Relaxed structures: I4/mcm Co2B(101) on Cmcm YSi(001)

4 cells of Co2B(101) on 3 of YSi(001), with [13-1] along [310]; the film is strained by +4.9% and +0.9% in the plane and −3.2% along its normal. The learned potential PET-MAD placed the film on the substrate, for up to three pairs of terminations. DFT then relaxed up to 6 Å on each side of the interface, with the rest of the substrate held and the rest of the film rigid, and the same atoms of each slab alone.

The interface (28 B, 56 Co, 18 Si and 18 Y atoms), relaxed in r2SCAN+rVV10:
120
Lattice="6.4143 5.2628 0 -6.4143 5.2628 0 0 0 34.56" pbc="T T F"
Y -2.139 3.858 6.615
Y 2.137 3.858 6.615
Si -4.279 5.894 6.59
Si -0.003 5.894 6.59
Si 4.273 5.894 6.59
Y -0.001 9.121 6.615
Y 0.001 1.488 8.512
Si -4.276 4.475 8.522
Si 0.001 4.475 8.522
Si 4.277 4.475 8.522
Y -2.137 6.751 8.512
Y 2.139 6.751 8.512
Y -2.138 3.77 10.445
Y 2.138 3.77 10.445
Y 0 9.033 10.445
Si -4.277 6.028 10.463
Si 0 6.028 10.463
Si 4.276 6.028 10.463
Y 0.022 1.446 12.413
Si -4.298 4.432 12.445
Si 0.031 4.424 12.361
Si 4.288 4.441 12.383
Y -2.167 6.71 12.414
Y 2.153 6.728 12.378
Si 0.045 6.026 14.235
Si 4.252 6.027 14.236
Y -2.106 3.776 14.287
Y 2.241 3.703 14.423
Si -4.32 5.931 14.439
Y -0.047 9.094 14.487
Y -1.992 6.573 16.143
Y 2.118 6.777 16.127
Si 0.196 4.52 16.177
Y -0.378 1.648 16.334
Si 3.561 3.849 17.205
Si -4.464 5.024 17.164
Co 2.261 1.961 18.051
Co -0.976 4.483 18.061
Co 0.708 8.589 18.066
Co 3.884 5.916 18.198
Co 1.611 4.67 18.342
Co -3.116 3.337 18.412
B -2.762 5.598 18.415
B -1.18 9.556 18.422
B 0.432 2.906 18.487
B 2.062 6.887 18.579
Co -1.537 7.403 18.634
Co 0.11 0.605 18.672
Co -1.205 2.45 19.598
Co 0.393 6.44 19.594
Co 3.517 3.824 19.675
Co -4.377 5.075 19.679
B 0.061 4.247 19.803
B -3.152 6.869 19.843
B 4.881 5.578 19.92
B 1.67 8.196 19.878
Co 1.356 2.549 20.224
Co -1.849 5.193 20.193
Co -0.267 9.12 20.23
Co 2.937 6.508 20.291
Co 0.061 0.826 21.225
Co -3.159 3.462 21.208
Co 1.608 4.769 21.188
Co -1.581 7.402 21.215
B -1.859 1.758 21.485
B 2.926 3.102 21.526
B -5.082 4.374 21.505
B -0.279 5.705 21.474
Co -0.628 3.518 21.72
Co -3.818 6.165 21.749
Co 0.969 7.46 21.741
Co 4.187 4.841 21.758
Co 1.323 2.693 22.808
Co -1.884 5.324 22.808
Co 2.927 6.64 22.808
Co -0.28 9.271 22.808
B -2.219 3.151 23.061
B 2.592 4.466 23.061
B -5.426 5.782 23.061
B -0.615 7.098 23.061
Co -0.932 1.421 23.315
Co -4.14 4.052 23.315
Co 0.671 5.368 23.315
Co -2.536 7.999 23.315
Co -0.64 3.655 24.363
Co 4.171 4.971 24.363
Co -3.847 6.286 24.363
Co 0.963 7.602 24.363
B 0.646 1.925 24.616
B -2.561 4.556 24.616
B 2.25 5.872 24.616
B -0.958 8.503 24.616
Co -2.896 2.382 24.87
Co 1.915 3.698 24.87
Co -6.103 5.014 24.87
Co -1.292 6.33 24.87
Co -0.965 1.556 25.918
Co -4.173 4.188 25.918
Co 0.638 5.503 25.918
Co -2.569 8.135 25.918
B 0.303 3.33 26.171
B 5.114 4.645 26.171
B -2.904 5.961 26.171
B 1.907 7.277 26.171
Co 1.59 1.599 26.425
Co -1.617 4.231 26.425
Co 3.193 5.547 26.425
Co -0.014 8.178 26.425
Co -2.929 2.518 27.473
Co 1.882 3.834 27.473
Co -6.136 5.149 27.473
Co -1.325 6.465 27.473
B -0.039 4.735 27.726
B 4.772 6.051 27.726
B -3.246 7.366 27.726
B 1.564 8.682 27.726
Co -0.374 2.561 27.98
Co 4.437 3.877 27.98
Co -3.581 5.193 27.98
Co 1.23 6.508 27.98

The strained slab of I4/mcm Co2B(101) alone (28 B and 56 Co atoms), relaxed in r2SCAN+rVV10:
84
Lattice="6.4143 5.2628 0 -6.4143 5.2628 0 0 0 23.04" pbc="T T F"
Co 2.254 1.925 6.622
Co -0.953 4.556 6.622
Co 3.873 5.895 6.638
Co 0.666 8.526 6.638
B 0.416 2.994 6.896
B 5.221 4.298 6.914
B -2.791 5.626 6.896
B 2.014 6.929 6.914
Co 0.063 0.737 7.045
Co -3.144 3.368 7.045
Co 1.675 4.684 7.053
Co -1.532 7.316 7.053
Co -1.2 2.478 8.063
Co 3.606 3.801 8.073
Co -4.407 5.109 8.063
Co 0.399 6.432 8.073
B 0.071 4.274 8.354
B 4.879 5.581 8.368
B -3.136 6.905 8.354
B 1.671 8.213 8.368
Co 1.335 2.559 8.685
Co -1.872 5.19 8.685
Co 2.927 6.494 8.705
Co -0.28 9.126 8.705
Co 0.045 0.826 9.677
Co -3.162 3.458 9.677
Co 1.647 4.768 9.682
Co -1.56 7.399 9.682
B -1.875 1.742 9.937
B 2.94 3.06 9.939
B -5.082 4.374 9.937
B -0.267 5.691 9.939
Co -0.625 3.515 10.199
Co 4.188 4.829 10.208
Co -3.833 6.146 10.199
Co 0.981 7.461 10.208
Co 1.322 2.692 11.266
Co -1.885 5.323 11.266
Co 2.926 6.639 11.266
Co -0.281 9.27 11.266
B -2.22 3.15 11.52
B 2.591 4.465 11.52
B -5.427 5.781 11.52
B -0.616 7.097 11.52
Co -0.933 1.419 11.774
Co -4.141 4.051 11.774
Co 0.67 5.366 11.774
Co -2.537 7.998 11.774
Co -0.641 3.654 12.821
Co 4.17 4.969 12.821
Co -3.848 6.285 12.821
Co 0.962 7.601 12.821
B 0.645 1.923 13.075
B -2.562 4.555 13.075
B 2.249 5.87 13.075
B -0.959 8.502 13.075
Co -2.897 2.381 13.328
Co 1.914 3.697 13.328
Co -6.104 5.013 13.328
Co -1.293 6.328 13.328
Co -0.967 1.555 14.376
Co -4.174 4.186 14.376
Co 0.637 5.502 14.376
Co -2.57 8.133 14.376
B 0.302 3.328 14.63
B 5.113 4.644 14.63
B -2.905 5.96 14.63
B 1.906 7.276 14.63
Co 1.589 1.598 14.883
Co -1.619 4.23 14.883
Co 3.192 5.545 14.883
Co -0.015 8.177 14.883
Co -2.93 2.517 15.931
Co 1.881 3.833 15.931
Co -6.137 5.148 15.931
Co -1.326 6.464 15.931
B -0.04 4.734 16.185
B 4.771 6.049 16.185
B -3.247 7.365 16.185
B 1.563 8.681 16.185
Co -0.375 2.56 16.438
Co 4.436 3.876 16.438
Co -3.582 5.191 16.438
Co 1.229 6.507 16.438
